Relaxed surfaces of Pd5Se (C2/m)

Miller indices refer to the conventional cell with roughly a = 9.3 Å, b = 4.4 Å, c = 5.5 Å, beta = 122.7°. A slab's termination, or an adsorbate's site, needn't be the most stable one. Unless it was free, the lattice is the bulk crystal's, which may come from another functional.

A (111) slab (20 Pd and 4 Se atoms), relaxed in r2SCAN with the first 12 atoms held:
24
Lattice="5.1028 0 0 0.7767 6.9411 0 0 0 23.6192" pbc="T T F"
Pd 1.341 1.752 9.746
Se 5.106 3.983 9.916
Pd 3.769 6.215 10.086
Pd 3.776 2.004 11.219
Pd 2.102 4.213 11.171
Pd 1.124 6.735 11.267
Pd 4.559 4.734 12.352
Se 2.445 0.024 12.522
Pd 1.108 2.255 12.692
Pd 4.543 0.253 13.777
Pd 1.891 4.985 13.825
Pd 3.565 2.776 13.873
Pd 3.96 5.762 7.354
Se 1.76 0.875 7.474
Pd 0.546 3.411 7.589
Pd 4.013 1.224 8.426
Pd 1.337 5.937 8.576
Pd 3.017 3.69 8.675
Pd 1.916 0.619 14.934
Pd 4.196 5.234 15.336
Pd 0.877 3.063 15.392
Pd 4.318 1.026 16.278
Se 3.162 3.211 16.259
Pd 1.524 5.643 16.367

A (111) slab (20 Pd and 4 Se atoms), relaxed in r2SCAN with the first 12 atoms held:
24
Lattice="5.1028 0 0 0.7767 6.9411 0 0 0 23.6192" pbc="T T F"
Pd 3.96 5.762 6.104
Se 1.76 0.875 6.224
Pd 0.546 3.411 6.339
Pd 4.013 1.224 7.176
Pd 1.337 5.937 7.326
Pd 3.017 3.69 7.425
Pd 1.341 1.752 8.496
Se 5.106 3.983 8.666
Pd 3.769 6.215 8.836
Pd 2.102 4.213 9.921
Pd 3.776 2.004 9.969
Pd 1.124 6.735 10.017
Pd 4.618 4.658 11.121
Se 2.474 0.167 11.193
Pd 1.074 2.235 11.397
Pd 2.001 5.14 12.391
Pd 4.522 0.219 12.527
Pd 3.53 2.796 12.712
Pd 1.912 0.717 13.686
Pd 0.881 3.205 14.015
Pd 4.144 5.295 14.103
Pd 4.344 1.167 14.984
Pd 1.499 5.715 14.995
Se 3.081 3.315 15.05

A (111) slab (20 Pd and 4 Se atoms), relaxed in r2SCAN with the first 12 atoms held:
24
Lattice="5.1028 0 0 0.7767 6.9411 0 0 0 23.6192" pbc="T T F"
Pd 1.524 5.643 6.002
Pd 4.318 1.026 6.091
Se 3.162 3.211 6.11
Pd 0.877 3.063 6.977
Pd 4.196 5.234 7.033
Pd 1.916 0.619 7.435
Pd 3.565 2.776 8.496
Pd 1.891 4.985 8.544
Pd 4.543 0.253 8.592
Pd 1.108 2.255 9.677
Se 2.445 0.024 9.847
Pd 4.559 4.734 10.017
Pd 3.79 2.029 11.147
Pd 1.12 6.748 11.08
Pd 2.095 4.219 11.164
Pd 3.781 6.282 12.234
Se 5.097 4 12.415
Pd 1.367 1.735 12.6
Pd 3.016 3.708 13.656
Pd 1.346 5.951 13.766
Pd 4.035 1.249 13.942
Pd 0.553 3.426 14.738
Se 1.77 0.887 14.876
Pd 3.967 5.777 14.97

A (111) slab with C added as an adsorbate (1 C, 40 Pd and 8 Se atoms), relaxed in r2SCAN with the first 24 atoms held:
49
Lattice="-4.326 6.9411 0 -5.8795 -6.9411 0 0 0 23.6192" pbc="T T F"
Pd -7.022 -1.179 6.104
Pd -1.919 -1.179 6.104
Se -8.446 0.875 6.224
Se -3.343 0.875 6.224
Pd -5.334 -3.53 6.339
Pd -4.557 3.411 6.339
Pd -6.192 1.224 7.176
Pd -1.09 1.224 7.176
Pd -4.543 -1.004 7.326
Pd -3.766 5.937 7.326
Pd -7.965 -3.251 7.425
Pd -2.862 -3.251 7.425
Pd -4.539 -5.189 8.496
Pd -3.762 1.752 8.496
Se -5.876 -2.958 8.666
Se -5.099 3.983 8.666
Pd -7.213 -0.726 8.836
Pd -2.11 -0.726 8.836
Pd -3.778 -2.728 9.921
Pd -3.001 4.213 9.921
Pd -9.859 -0.206 10.017
Pd -4.756 -0.206 10.017
Pd -6.43 2.004 9.969
Pd -1.327 2.004 9.969
Pd -6.447 -2.287 11.141
Se -7.645 0.195 11.096
Pd -5.607 4.631 11.117
Se -2.665 0.158 11.155
Pd -4.837 -4.69 11.402
Pd -3.995 2.237 11.475
Pd -3.907 -1.803 12.438
Pd -0.62 0.197 12.428
Pd -5.63 0.312 12.538
Pd -3.242 4.878 12.532
Pd -6.772 2.784 12.713
Pd -7.427 -4.222 12.835
Pd -8.385 0.516 13.55
Pd -3.184 0.554 13.871
Pd -6.63 -1.847 13.96
Pd -1.553 -1.688 14.046
Pd -4.946 -3.95 14.079
Pd -4.488 2.928 14.205
C -7.571 -0.528 14.966
Pd -0.564 0.78 15.03
Pd -4.193 -1.513 15.146
Se -2.278 2.509 15.126
Se -7.051 3.377 15.092
Pd -9.194 -1.526 15.228
Pd -6.072 0.68 15.186

A (111) slab (40 Pd and 8 Se atoms), relaxed in r2SCAN with the first 24 atoms held:
48
Lattice="-4.326 6.9411 0 -5.8795 -6.9411 0 0 0 23.6192" pbc="T T F"
Pd -7.022 -1.179 6.104
Pd -1.919 -1.179 6.104
Se -8.446 0.875 6.224
Se -3.343 0.875 6.224
Pd -5.334 -3.53 6.339
Pd -4.557 3.411 6.339
Pd -6.192 1.224 7.176
Pd -1.09 1.224 7.176
Pd -4.543 -1.004 7.326
Pd -3.766 5.937 7.326
Pd -7.965 -3.251 7.425
Pd -2.862 -3.251 7.425
Pd -4.539 -5.189 8.496
Pd -3.762 1.752 8.496
Se -5.876 -2.958 8.666
Se -5.099 3.983 8.666
Pd -7.213 -0.726 8.836
Pd -2.11 -0.726 8.836
Pd -3.778 -2.728 9.921
Pd -3.001 4.213 9.921
Pd -9.859 -0.206 10.017
Pd -4.756 -0.206 10.017
Pd -6.43 2.004 9.969
Pd -1.327 2.004 9.969
Pd -6.362 -2.281 11.125
Pd -5.584 4.661 11.123
Se -7.731 0.17 11.19
Se -2.624 0.167 11.189
Pd -4.809 -4.707 11.397
Pd -4.026 2.235 11.391
Pd -8.984 -1.779 12.386
Pd -3.882 -1.784 12.386
Pd -5.688 0.235 12.525
Pd -0.587 0.231 12.533
Pd -7.471 -4.13 12.711
Pd -6.688 2.809 12.707
Pd -8.296 0.736 13.694
Pd -3.197 0.732 13.687
Pd -5.008 -3.706 14.008
Pd -4.233 3.233 13.999
Pd -6.851 -1.626 14.101
Pd -1.754 -1.632 14.11
Se -7.922 -3.6 15.048
Pd -4.397 -1.206 14.994
Pd -5.845 1.191 14.98
Pd -0.756 1.205 14.98
Se -7.138 3.319 15.045
Pd -3.623 5.738 14.991

A (111) slab with O added as an adsorbate (1 O, 40 Pd and 8 Se atoms), relaxed in r2SCAN with the first 24 atoms held:
49
Lattice="-4.326 6.9411 0 -5.8795 -6.9411 0 0 0 23.6192" pbc="T T F"
Pd -7.022 -1.179 6.104
Pd -1.919 -1.179 6.104
Se -8.446 0.875 6.224
Se -3.343 0.875 6.224
Pd -5.334 -3.53 6.339
Pd -4.557 3.411 6.339
Pd -6.192 1.224 7.176
Pd -1.09 1.224 7.176
Pd -4.543 -1.004 7.326
Pd -3.766 5.937 7.326
Pd -7.965 -3.251 7.425
Pd -2.862 -3.251 7.425
Pd -4.539 -5.189 8.496
Pd -3.762 1.752 8.496
Se -5.876 -2.958 8.666
Se -5.099 3.983 8.666
Pd -7.213 -0.726 8.836
Pd -2.11 -0.726 8.836
Pd -3.778 -2.728 9.921
Pd -3.001 4.213 9.921
Pd -9.859 -0.206 10.017
Pd -4.756 -0.206 10.017
Pd -6.43 2.004 9.969
Pd -1.327 2.004 9.969
Pd -6.358 -2.295 11.121
Pd -5.589 4.661 11.123
Se -2.617 0.123 11.197
Se -7.754 0.167 11.198
Pd -4.812 -4.708 11.414
Pd -4.007 2.234 11.369
Pd -8.983 -1.778 12.394
Pd -3.868 -1.826 12.422
Pd -5.683 0.25 12.468
Pd -0.594 0.243 12.554
Pd -7.467 -4.141 12.728
Pd -6.664 2.808 12.729
Pd -3.249 0.684 13.643
Pd -8.312 0.693 13.693
Pd -5.032 -3.766 14.03
Pd -6.785 -1.629 14.029
Pd -4.213 3.168 13.974
Pd -1.754 -1.714 14.227
Pd -4.375 -1.268 15.032
Pd -5.834 1.078 14.969
Pd -0.935 1.219 15.034
Se -7.923 -3.509 15.089
Pd -9.282 -1.333 15.113
Se -7.181 3.14 15.07
O -0.814 -0.652 15.707

A (111) slab with O added as an adsorbate (1 O, 40 Pd and 8 Se atoms), relaxed in r2SCAN with the first 24 atoms held:
49
Lattice="-4.326 6.9411 0 -5.8795 -6.9411 0 0 0 23.6192" pbc="T T F"
Pd -4.356 -1.298 6.002
Pd -3.579 5.643 6.002
Se -7.821 -3.73 6.11
Pd -5.887 1.026 6.091
Pd -0.785 1.026 6.091
Se -7.044 3.211 6.11
Pd -5.002 -3.878 6.977
Pd -6.786 -1.707 7.033
Pd -1.684 -1.707 7.033
Pd -4.225 3.063 6.977
Pd -8.289 0.619 7.435
Pd -3.186 0.619 7.435
Pd -7.417 -4.165 8.496
Pd -3.988 -1.956 8.544
Pd -6.64 2.776 8.496
Pd -3.212 4.985 8.544
Pd -5.662 0.253 8.592
Pd -0.56 0.253 8.592
Pd -4.772 -4.686 9.677
Pd -3.995 2.255 9.677
Se -7.761 0.024 9.847
Se -2.658 0.024 9.847
Pd -6.423 -2.207 10.017
Pd -5.647 4.734 10.017
Pd -9.849 -0.204 11.086
Pd -4.757 -0.198 11.139
Pd -6.405 2.031 11.117
Pd -1.33 1.988 11.124
Pd -3.785 -2.693 11.161
Pd -2.979 4.202 11.178
Pd -7.195 -0.652 12.236
Se -5.985 -3.115 12.259
Pd -2.141 -0.606 12.26
Se -5.061 4.052 12.416
Pd -4.486 -5.131 12.532
Pd -3.766 1.766 12.628
Pd -2.813 -3.082 13.631
Pd -7.926 -3.21 13.745
Pd -3.782 5.864 13.71
Pd -6.322 1.346 13.901
Pd -0.948 1.273 13.964
Pd -4.46 -0.69 14.054
Pd -5.126 -3.563 14.784
Pd -4.574 3.393 14.803
Se -8.664 0.959 14.878
Se -3.162 1.193 14.943
Pd -1.867 -1.064 15.009
Pd -7.212 -0.998 15.021
O -5.451 -1.736 15.5

A (101) slab (60 Pd and 12 Se atoms), relaxed in r2SCAN with the first 24 atoms held:
72
Lattice="8.7707 0 0 0 12.9919 0 0 0 22.8033" pbc="T T F"
Pd 0 2.296 10.38
Pd 4.385 2.296 10.38
Pd 2.193 0.338 10.532
Pd 6.578 0.338 10.532
Pd 2.193 4.416 10.592
Pd 6.578 4.416 10.592
Se 0 10.912 10.592
Se 4.385 10.912 10.592
Pd 2.193 8.495 10.652
Pd 6.578 8.495 10.652
Pd 0 6.537 10.803
Pd 4.385 6.537 10.803
Pd 2.193 10.974 12
Pd 6.578 10.974 12
Pd 0 0.103 12.212
Pd 4.385 0.103 12.212
Se 2.193 6.599 12.212
Se 6.578 6.599 12.212
Pd 0 9.016 12.152
Pd 4.385 9.016 12.152
Pd 0 4.182 12.272
Pd 4.385 4.182 12.272
Pd 2.193 2.224 12.423
Pd 6.578 2.224 12.423
Se 6.577 1.965 6.383
Se 2.193 1.377 6.566
Pd 2.199 12.04 6.976
Pd 4.61 10.819 7.241
Pd 8.554 10.817 7.238
Pd 2.195 9.295 7.295
Pd 0.007 2.028 7.372
Pd 4.378 2.03 7.377
Pd 6.579 12.791 7.379
Pd 6.581 8.883 7.464
Se 4.401 6.707 7.715
Se 8.741 6.713 7.705
Pd 2.184 6.508 8.745
Pd 2.189 2.438 8.827
Pd 6.58 2.453 8.827
Pd 0.018 4.51 8.822
Pd 4.364 4.503 8.829
Pd 6.576 6.434 8.798
Pd 0.043 8.783 9.033
Pd 4.345 8.786 9.033
Pd 0.044 12.836 9.02
Pd 4.342 12.841 9.021
Pd 2.192 10.9 9.326
Pd 6.581 10.872 9.251
Pd 4.384 6.615 13.475
Pd 8.77 6.64 13.551
Pd 2.237 4.662 13.787
Pd 6.531 4.67 13.789
Pd 2.235 8.722 13.773
Pd 6.533 8.726 13.772
Pd 2.214 0.013 13.973
Pd 6.558 0.009 13.98
Pd 4.389 2.092 13.974
Pd 8.768 2.072 13.975
Pd 0.001 11.075 14.006
Pd 4.393 11 14.058
Se 2.175 10.801 15.087
Se 6.606 10.797 15.097
Pd 8.768 8.625 15.342
Pd 2.2 2.474 15.431
Pd 6.572 2.479 15.436
Pd 8.767 4.719 15.42
Pd 4.383 8.209 15.515
Pd 1.97 6.685 15.566
Pd 6.8 6.693 15.569
Pd 4.388 5.461 15.822
Se 4.385 3.136 16.238
Se 0.002 2.557 16.424

A (101) slab with O added as an adsorbate (1 O, 60 Pd and 12 Se atoms), relaxed in r2SCAN with the first 36 atoms held:
73
Lattice="8.7707 0 0 0 12.9919 0 0 0 22.8033" pbc="T T F"
Se 6.577 1.965 5.133
Se 2.193 1.377 5.316
Pd 2.199 12.04 5.726
Pd 2.195 9.295 6.045
Pd 4.61 10.819 5.991
Pd 8.554 10.817 5.988
Pd 0.007 2.028 6.122
Pd 4.378 2.03 6.127
Pd 6.579 12.791 6.129
Pd 6.581 8.883 6.214
Se 4.401 6.707 6.465
Se 8.741 6.713 6.455
Pd 6.576 6.434 7.548
Pd 2.184 6.508 7.495
Pd 2.189 2.438 7.577
Pd 6.58 2.453 7.577
Pd 0.018 4.51 7.572
Pd 4.364 4.503 7.579
Pd 0.043 8.783 7.783
Pd 4.345 8.786 7.783
Pd 0.044 12.836 7.77
Pd 4.342 12.841 7.771
Pd 6.581 10.872 8.001
Pd 2.192 10.9 8.076
Pd 0 2.296 9.13
Pd 4.385 2.296 9.13
Pd 2.193 0.338 9.282
Pd 6.578 0.338 9.282
Pd 2.193 4.416 9.342
Pd 6.578 4.416 9.342
Se 0 10.912 9.342
Se 4.385 10.912 9.342
Pd 2.193 8.495 9.402
Pd 6.578 8.495 9.402
Pd 0 6.537 9.553
Pd 4.385 6.537 9.553
Pd 4.36 0.003 10.805
Se 2.224 6.442 10.824
Pd 6.559 11.043 10.826
Pd 0.014 12.987 10.799
Se 6.596 6.392 10.856
Pd 4.432 9.08 10.944
Pd 2.202 10.986 10.901
Pd 2.161 2.279 11.027
Pd 6.562 2.296 11.012
Pd 4.405 4.154 10.996
Pd 8.703 9.109 10.99
Pd 0.009 4.149 11.066
Pd 4.545 6.706 12.297
Pd 8.687 6.681 12.288
Pd 2.201 8.475 12.297
Pd 2.291 4.679 12.507
Pd 6.542 0.116 12.612
Pd 4.356 1.992 12.58
Pd 8.71 1.952 12.604
Pd 6.54 4.645 12.589
Pd 2.194 0.061 12.669
Pd 6.507 9.033 12.756
Pd 0 11.2 12.835
Pd 4.408 11.157 12.846
Se 2.221 10.48 13.77
Se 6.604 11.114 13.944
Pd 2.123 2.443 14.022
Pd 6.529 2.423 14.102
Pd 0.158 8.678 14.052
Pd 0.051 4.759 14.15
Pd 4.104 8.598 14.216
Pd 2.078 6.652 14.276
Pd 6.892 6.839 14.266
Pd 4.549 5.352 14.698
Se 4.296 3.016 14.853
Se 8.729 2.561 15.068
O 5.147 7.204 15.152

A (101) slab with O added as an adsorbate (1 O, 60 Pd and 12 Se atoms), relaxed in r2SCAN with the first 36 atoms held:
73
Lattice="8.7707 0 0 0 12.9919 0 0 0 22.8033" pbc="T T F"
Se 6.577 1.965 5.133
Se 2.193 1.377 5.316
Pd 2.199 12.04 5.726
Pd 2.195 9.295 6.045
Pd 4.61 10.819 5.991
Pd 8.554 10.817 5.988
Pd 0.007 2.028 6.122
Pd 4.378 2.03 6.127
Pd 6.579 12.791 6.129
Pd 6.581 8.883 6.214
Se 4.401 6.707 6.465
Se 8.741 6.713 6.455
Pd 6.576 6.434 7.548
Pd 2.184 6.508 7.495
Pd 2.189 2.438 7.577
Pd 6.58 2.453 7.577
Pd 0.018 4.51 7.572
Pd 4.364 4.503 7.579
Pd 0.043 8.783 7.783
Pd 4.345 8.786 7.783
Pd 0.044 12.836 7.77
Pd 4.342 12.841 7.771
Pd 6.581 10.872 8.001
Pd 2.192 10.9 8.076
Pd 0 2.296 9.13
Pd 4.385 2.296 9.13
Pd 2.193 0.338 9.282
Pd 6.578 0.338 9.282
Pd 2.193 4.416 9.342
Pd 6.578 4.416 9.342
Se 0 10.912 9.342
Se 4.385 10.912 9.342
Pd 2.193 8.495 9.402
Pd 6.578 8.495 9.402
Pd 0 6.537 9.553
Pd 4.385 6.537 9.553
Se 6.65 6.362 10.822
Pd 6.57 11.034 10.828
Pd 0.009 12.987 10.797
Pd 4.355 12.989 10.813
Se 2.204 6.502 10.893
Pd 4.43 9.113 10.915
Pd 2.167 10.976 10.912
Pd 2.184 2.282 11.034
Pd 6.581 2.294 11.008
Pd 0.019 4.132 11.04
Pd 4.381 4.176 11.014
Pd 8.724 9.096 11.014
Pd 4.703 6.814 12.189
Pd 8.69 6.635 12.269
Pd 2.3 8.526 12.437
Pd 2.223 4.707 12.541
Pd 6.514 0.106 12.608
Pd 8.742 1.941 12.601
Pd 4.395 2.009 12.585
Pd 6.557 4.615 12.579
Pd 2.205 0.059 12.677
Pd 6.434 9.06 12.808
Pd 4.355 11.1 12.849
Pd 8.669 11.21 12.836
Se 2.082 10.633 13.709
Pd 2.198 2.459 14.021
Se 6.53 11.124 13.994
Pd 6.558 2.401 14.112
Pd 0.093 8.735 14.081
Pd 6.735 6.786 14.288
Pd 8.739 4.701 14.414
Pd 4.356 5.34 14.353
Pd 1.984 6.653 14.415
Pd 4.273 8.115 14.379
Se 4.365 3.027 14.907
O 8.718 6.808 14.884
Se 0.014 2.402 15.023

A (101) slab with O added as an adsorbate (1 O, 60 Pd and 12 Se atoms), relaxed in r2SCAN with the first 36 atoms held:
73
Lattice="8.7707 0 0 0 12.9919 0 0 0 22.8033" pbc="T T F"
Se 6.577 1.965 5.133
Se 2.193 1.377 5.316
Pd 2.199 12.04 5.726
Pd 2.195 9.295 6.045
Pd 4.61 10.819 5.991
Pd 8.554 10.817 5.988
Pd 0.007 2.028 6.122
Pd 4.378 2.03 6.127
Pd 6.579 12.791 6.129
Pd 6.581 8.883 6.214
Se 4.401 6.707 6.465
Se 8.741 6.713 6.455
Pd 6.576 6.434 7.548
Pd 2.184 6.508 7.495
Pd 2.189 2.438 7.577
Pd 6.58 2.453 7.577
Pd 0.018 4.51 7.572
Pd 4.364 4.503 7.579
Pd 0.043 8.783 7.783
Pd 4.345 8.786 7.783
Pd 0.044 12.836 7.77
Pd 4.342 12.841 7.771
Pd 6.581 10.872 8.001
Pd 2.192 10.9 8.076
Pd 0 2.296 9.13
Pd 4.385 2.296 9.13
Pd 2.193 0.338 9.282
Pd 6.578 0.338 9.282
Pd 2.193 4.416 9.342
Pd 6.578 4.416 9.342
Se 0 10.912 9.342
Se 4.385 10.912 9.342
Pd 2.193 8.495 9.402
Pd 6.578 8.495 9.402
Pd 0 6.537 9.553
Pd 4.385 6.537 9.553
Pd 0.009 0.013 10.786
Pd 4.359 0.018 10.806
Se 6.669 6.365 10.817
Pd 6.566 11.018 10.834
Se 2.207 6.499 10.88
Pd 4.421 9.121 10.925
Pd 2.169 10.965 10.93
Pd 2.19 2.277 11.027
Pd 6.58 2.286 11.005
Pd 4.377 4.184 10.984
Pd 8.719 9.114 11.045
Pd 0.011 4.124 11.056
Pd 4.771 6.838 12.202
Pd 8.693 6.647 12.282
Pd 2.251 4.681 12.507
Pd 2.303 8.467 12.463
Pd 6.512 0.113 12.605
Pd 8.748 1.934 12.619
Pd 4.399 2.044 12.597
Pd 6.495 4.588 12.559
Pd 2.22 0.082 12.672
Pd 4.377 11.149 12.838
Pd 8.673 11.271 12.831
Pd 6.379 9.045 12.871
Se 2.094 10.632 13.641
Se 6.549 11.13 14.001
Pd 6.57 2.383 14.141
Pd 2.198 2.454 14.053
Pd 8.741 4.513 14.109
Pd 0.07 8.833 14.078
Pd 4.309 5.321 14.33
Pd 6.842 6.708 14.304
Pd 1.804 6.559 14.433
Pd 4.202 8.011 14.426
Se 4.374 3.022 14.925
O 8.701 7.053 15.028
Se 0.021 2.326 15.08

A (101) slab (60 Pd and 12 Se atoms), relaxed in r2SCAN with the first 36 atoms held:
72
Lattice="8.7707 0 0 0 12.9919 0 0 0 22.8033" pbc="T T F"
Se 6.577 1.965 5.133
Se 2.193 1.377 5.316
Pd 2.199 12.04 5.726
Pd 2.195 9.295 6.045
Pd 4.61 10.819 5.991
Pd 8.554 10.817 5.988
Pd 0.007 2.028 6.122
Pd 4.378 2.03 6.127
Pd 6.579 12.791 6.129
Pd 6.581 8.883 6.214
Se 4.401 6.707 6.465
Se 8.741 6.713 6.455
Pd 6.576 6.434 7.548
Pd 2.184 6.508 7.495
Pd 2.189 2.438 7.577
Pd 6.58 2.453 7.577
Pd 0.018 4.51 7.572
Pd 4.364 4.503 7.579
Pd 0.043 8.783 7.783
Pd 4.345 8.786 7.783
Pd 0.044 12.836 7.77
Pd 4.342 12.841 7.771
Pd 6.581 10.872 8.001
Pd 2.192 10.9 8.076
Pd 0 2.296 9.13
Pd 4.385 2.296 9.13
Pd 2.193 0.338 9.282
Pd 6.578 0.338 9.282
Pd 2.193 4.416 9.342
Pd 6.578 4.416 9.342
Se 0 10.912 9.342
Se 4.385 10.912 9.342
Pd 2.193 8.495 9.402
Pd 6.578 8.495 9.402
Pd 0 6.537 9.553
Pd 4.385 6.537 9.553
Se 2.19 6.434 10.796
Se 6.581 6.402 10.818
Pd 0.021 12.987 10.831
Pd 4.365 12.975 10.827
Pd 2.192 10.984 10.904
Pd 6.581 11.03 10.852
Pd 2.189 2.276 11.01
Pd 6.578 2.279 11.007
Pd 4.388 4.159 11.015
Pd 8.764 4.168 11.007
Pd 4.44 9.129 10.982
Pd 8.718 9.133 10.99
Pd 4.591 6.724 12.292
Pd 8.571 6.729 12.289
Pd 2.2 8.411 12.278
Pd 2.186 4.634 12.449
Pd 6.576 4.584 12.517
Pd 2.196 0.098 12.643
Pd 6.578 0.113 12.613
Pd 4.392 2.013 12.606
Pd 8.756 2.031 12.612
Pd 6.57 8.96 12.782
Pd 0.096 11.174 12.901
Pd 4.302 11.156 12.904
Se 2.192 10.213 13.908
Se 6.586 11.075 13.882
Pd 2.188 2.433 14.081
Pd 6.574 2.371 14.143
Pd 0.003 4.81 14.123
Pd 4.365 4.795 14.123
Pd 0.175 8.602 14.131
Pd 2.185 6.583 14.234
Pd 6.572 6.684 14.24
Pd 4.208 8.577 14.151
Se 4.368 2.625 15.071
Se 0.007 2.651 15.077

A (101) slab with C added as an adsorbate (1 C, 60 Pd and 12 Se atoms), relaxed in r2SCAN with the first 36 atoms held:
73
Lattice="8.7707 0 0 0 12.9919 0 0 0 22.8033" pbc="T T F"
Se 6.577 1.965 5.133
Se 2.193 1.377 5.316
Pd 2.199 12.04 5.726
Pd 2.195 9.295 6.045
Pd 4.61 10.819 5.991
Pd 8.554 10.817 5.988
Pd 0.007 2.028 6.122
Pd 4.378 2.03 6.127
Pd 6.579 12.791 6.129
Pd 6.581 8.883 6.214
Se 4.401 6.707 6.465
Se 8.741 6.713 6.455
Pd 6.576 6.434 7.548
Pd 2.184 6.508 7.495
Pd 2.189 2.438 7.577
Pd 6.58 2.453 7.577
Pd 0.018 4.51 7.572
Pd 4.364 4.503 7.579
Pd 0.043 8.783 7.783
Pd 4.345 8.786 7.783
Pd 0.044 12.836 7.77
Pd 4.342 12.841 7.771
Pd 6.581 10.872 8.001
Pd 2.192 10.9 8.076
Pd 0 2.296 9.13
Pd 4.385 2.296 9.13
Pd 2.193 0.338 9.282
Pd 6.578 0.338 9.282
Pd 2.193 4.416 9.342
Pd 6.578 4.416 9.342
Se 0 10.912 9.342
Se 4.385 10.912 9.342
Pd 2.193 8.495 9.402
Pd 6.578 8.495 9.402
Pd 0 6.537 9.553
Pd 4.385 6.537 9.553
Pd 0.012 -0.001 10.797
Pd 4.361 0.017 10.804
Se 6.61 6.376 10.769
Pd 6.584 11.021 10.84
Se 2.235 6.504 10.858
Pd 4.425 9.133 10.934
Pd 2.162 10.971 10.946
Pd 2.189 2.282 11.033
Pd 6.588 2.285 11.011
Pd 4.374 4.16 10.993
Pd 8.732 9.08 11.034
Pd 0.018 4.121 11.054
Pd 4.712 6.831 12.22
Pd 8.687 6.633 12.291
Pd 6.504 4.618 12.513
Pd 2.253 4.713 12.497
Pd 2.312 8.466 12.472
Pd 6.538 0.118 12.621
Pd 8.756 1.931 12.631
Pd 4.399 2.009 12.612
Pd 2.206 0.095 12.69
Pd 4.401 11.18 12.843
Pd 8.67 11.197 12.835
Pd 6.378 9.062 12.879
Se 2.131 10.638 13.635
Pd 2.187 2.526 14.038
Se 6.555 11.142 14.032
Pd 6.592 2.457 14.113
Pd 0.045 8.652 14.145
Pd 8.703 4.614 14.216
Pd 4.356 5.253 14.35
Pd 6.745 6.712 14.349
C 8.718 6.669 14.306
Pd 1.915 6.569 14.462
Pd 4.245 8.013 14.471
Se 4.381 2.952 14.946
Se 0.028 2.301 15.107

A (101) slab with C added as an adsorbate (1 C, 60 Pd and 12 Se atoms), relaxed in r2SCAN with the first 36 atoms held:
73
Lattice="8.7707 0 0 0 12.9919 0 0 0 22.8033" pbc="T T F"
Se 6.577 1.965 5.133
Se 2.193 1.377 5.316
Pd 2.199 12.04 5.726
Pd 2.195 9.295 6.045
Pd 4.61 10.819 5.991
Pd 8.554 10.817 5.988
Pd 0.007 2.028 6.122
Pd 4.378 2.03 6.127
Pd 6.579 12.791 6.129
Pd 6.581 8.883 6.214
Se 4.401 6.707 6.465
Se 8.741 6.713 6.455
Pd 6.576 6.434 7.548
Pd 2.184 6.508 7.495
Pd 2.189 2.438 7.577
Pd 6.58 2.453 7.577
Pd 0.018 4.51 7.572
Pd 4.364 4.503 7.579
Pd 0.043 8.783 7.783
Pd 4.345 8.786 7.783
Pd 0.044 12.836 7.77
Pd 4.342 12.841 7.771
Pd 6.581 10.872 8.001
Pd 2.192 10.9 8.076
Pd 0 2.296 9.13
Pd 4.385 2.296 9.13
Pd 2.193 0.338 9.282
Pd 6.578 0.338 9.282
Pd 2.193 4.416 9.342
Pd 6.578 4.416 9.342
Se 0 10.912 9.342
Se 4.385 10.912 9.342
Pd 2.193 8.495 9.402
Pd 6.578 8.495 9.402
Pd 0 6.537 9.553
Pd 4.385 6.537 9.553
Se 6.616 6.408 10.768
Se 2.171 6.46 10.766
Pd 6.551 11.033 10.849
Pd 0.008 12.985 10.798
Pd 4.353 12.973 10.81
Pd 2.173 10.969 10.945
Pd 2.192 2.269 11.014
Pd 6.577 2.303 10.998
Pd 8.768 4.133 11.022
Pd 4.41 4.162 11.011
Pd 4.45 9.107 10.976
Pd 8.674 9.134 11.042
Pd 8.704 6.648 12.302
Pd 2.208 8.405 12.275
Pd 2.23 4.658 12.387
Pd 6.58 4.692 12.5
Pd 4.56 6.706 12.461
Pd 6.541 0.181 12.598
Pd 4.383 1.988 12.598
Pd 8.758 1.953 12.622
Pd 2.169 0.091 12.692
Pd 4.403 11.185 12.885
Pd 8.612 11.255 12.884
Pd 6.53 9.095 12.974
Se 2.083 10.559 13.617
C 5.524 7.671 13.849
Pd 2.189 2.524 14.062
Pd 6.571 2.551 14.103
Pd 0.078 4.595 14.084
Pd 0.247 8.668 14.069
Se 6.512 11.324 14.102
Pd 4.341 4.589 14.152
Pd 2.113 6.515 14.242
Pd 3.996 8.686 14.291
Pd 6.972 6.64 14.429
Se 0.003 2.436 15.087
Se 4.368 2.388 15.068
